Relaxed crystal structures

La3Tl5 (Cmcm), relaxed in r2SCAN+rVV10:
{"group": "Cmcm", "cell": {"a": 10.457, "b": 8.45, "c": 10.705}, "sites": [["La", "4c", 0, 0.6294, 0.25], ["La", "8e", 0.2037, 0, 0], ["Tl", "4c", 0, 0.0112, 0.25], ["Tl", "8f", 0, 0.3056, 0.4525], ["Tl", "8g", 0.2133, 0.2891, 0.25]]}

Tl5Te3 (I4/mcm), relaxed in r2SCAN+rVV10:
{"group": "I4/mcm", "cell": {"a": 12.908, "c": 6.353}, "sites": [["Tl", "4b", 0, 0.5, 0.25], ["Tl", "16k", 0.0854, 0.223, 0], ["Te", "4a", 0, 0, 0.25], ["Te", "8h", 0.1585, 0.6585, 0]]}

Cs3Tl5 (P4/mmm), relaxed in r2SCAN+rVV10:
{"group": "P4/mmm", "cell": {"a": 8.972, "c": 4.426}, "sites": [["Tl", "1a", 0, 0, 0], ["Tl", "4k", 0.179, 0.179, 0.5], ["Cs", "2f", 0, 0.5, 0], ["Cs", "1d", 0.5, 0.5, 0.5]]}

Cs3Tl5 (C2/c), relaxed in r2SCAN+rVV10:
{"group": "C2/c", "cell": {"a": 12.222, "b": 14.519, "c": 8.801, "beta": 119.86}, "sites": [["Cs", "4e", 0, 0.1658, 0.25], ["Cs", "8f", 0.214, 0.4716, 0.3918], ["Tl", "4e", 0, 0.8695, 0.25], ["Tl", "8f", 0.0118, 0.3466, 0.9356], ["Tl", "8f", 0.2309, 0.2457, 0.8128]]}

Cs3Tl5 (C2/c), relaxed in r2SCAN:
{"group": "C2/c", "cell": {"a": 12.395, "b": 14.802, "c": 9.049, "beta": 120.25}, "sites": [["Cs", "4e", 0, 0.1717, 0.25], ["Cs", "8f", 0.2142, 0.4739, 0.3841], ["Tl", "4e", 0, 0.8694, 0.25], ["Tl", "8f", 0.0122, 0.3445, 0.9319], ["Tl", "8f", 0.2297, 0.244, 0.8156]]}

Rb3Tl5 (C2/c), relaxed in r2SCAN+rVV10:
{"group": "C2/c", "cell": {"a": 12.086, "b": 13.82, "c": 8.487, "beta": 119.01}, "sites": [["Rb", "4e", 0, 0.1671, 0.25], ["Rb", "8f", 0.2159, 0.47, 0.399], ["Tl", "4e", 0, 0.8746, 0.25], ["Tl", "8f", 0.0138, 0.3525, 0.9447], ["Tl", "8f", 0.231, 0.25, 0.806]]}

Cs3Tl5 (R3m), relaxed in r2SCAN+rVV10:
{"group": "R3m", "cell": {"a": 15.215, "c": 9.58}, "sites": [["Cs", "18c", 0.2502, -0.0096, 0.5], ["Tl", "3a", 0, 0, 0.3108], ["Tl", "9b", 0.1104, 0.8896, -0.0256], ["Tl", "9b", -0.0705, 0.859, 0.7865], ["Tl", "9b", 0.8997, 0.1003, 0.1354]]}

Cs3Tl5 (Cmcm), relaxed in r2SCAN+rVV10:
{"group": "Cmcm", "cell": {"a": 11.696, "b": 10.017, "c": 12.273}, "sites": [["Cs", "4c", 0, 0.688, 0.25], ["Cs", "8e", 0.1918, 0, 0], ["Tl", "4c", 0, 0.0752, 0.25], ["Tl", "8f", 0, 0.3541, 0.4275], ["Tl", "8g", 0.1743, 0.3126, 0.25]]}
